Relaxed structures: In0.625Ga0.375As0.6875P0.3125/In0.3125Al0.6875As0.875P0.125 on InP(001)

Each layer is strained to the substrate's lattice, and an alloy is one quasirandom cell.

A superlattice of the two layers (Al15As39Ga9In24P9), relaxed in r2SCAN:
96
Lattice="8.3226 0 0 0 8.3226 0 0 0 34.4268" pbc="T T T"
Ga 8.306 4.176 0.63
Ga 8.3 8.298 0.63
Ga 4.186 4.141 0.735
In 4.189 0.02 0.75
As 2.053 4.128 2.001
As 1.939 0.02 2.089
As 6.279 4.151 2.05
As 6.393 0.001 2.16
In 1.994 6.209 3.586
In 2.011 2.102 3.657
In 6.319 2.117 3.689
In 6.34 6.197 3.66
As 4.146 6.251 5.049
As 4.153 2.059 5.152
P 0.031 6.138 5.203
As 0.019 2.181 5.345
In 4.115 4.202 6.637
Ga 0.056 4.272 6.653
In 0.009 8.219 6.686
In 4.157 8.266 6.688
As 6.347 4.274 8.04
P 1.978 4.281 8.053
P 2.083 8.203 8.161
P 6.242 8.197 8.152
In 2.031 2.11 9.433
In 6.288 2.066 9.467
Ga 2.087 6.21 9.469
Ga 6.229 6.245 9.506
P 4.149 6.146 10.743
As 4.148 2.18 10.927
As 0.006 6.247 10.883
As 0.011 2.066 11.069
Ga 4.156 4.267 12.206
In 4.142 8.227 12.245
Ga 0.002 4.207 12.305
Ga 0.011 8.269 12.34
As 2.114 4.225 13.613
As 6.206 4.214 13.591
As 6.311 8.281 13.715
As 2.004 8.27 13.755
In 2.113 2.128 15.176
In 6.206 2.125 15.164
In 2.057 6.197 15.332
In 6.262 6.202 15.278
As 8.317 2.206 16.682
As 4.164 2.087 16.814
P 8.296 6.134 16.785
As 4.186 6.242 16.878
In 8.295 0.001 18.104
Al 8.303 4.183 18.112
Al 4.182 0.019 18.185
Al 4.177 4.15 18.19
As 2.046 4.176 19.447
As 6.275 4.071 19.526
As 2.152 8.318 19.54
As 6.165 0.098 19.635
In 2.048 2.11 21.043
Al 6.261 2.118 21.032
In 2.019 6.222 21.078
In 6.288 6.213 21.056
As 4.26 2.192 22.447
As 4.162 6.15 22.544
As 8.212 2.075 22.55
P 8.304 6.253 22.627
In 4.211 0.031 23.932
Al 4.178 4.149 23.901
Al 8.299 4.197 23.874
Al 8.261 8.291 23.916
As 2.083 4.155 25.219
As 1.975 0.003 25.322
As 6.236 4.168 25.251
P 6.346 8.318 25.347
Al 2.077 2.104 26.61
Al 6.254 2.06 26.579
Al 2.084 6.215 26.622
Al 6.246 6.263 26.59
As 8.317 2.18 27.905
As 8.306 6.146 27.929
As 4.173 2.069 27.955
As 4.185 6.252 27.978
Al 8.3 4.148 29.34
Al 4.19 4.153 29.327
Al 4.18 0.006 29.358
In 8.307 0.015 29.369
As 2.077 4.17 30.618
As 6.252 4.073 30.72
As 6.139 0.087 30.845
As 2.187 8.308 30.763
In 2.093 2.123 32.237
Al 6.236 2.118 32.227
In 2.045 6.194 32.277
In 6.275 6.204 32.268
As 8.226 2.08 33.686
As 4.268 2.187 33.691
As 4.165 6.137 33.784
P 8.317 6.235 33.792
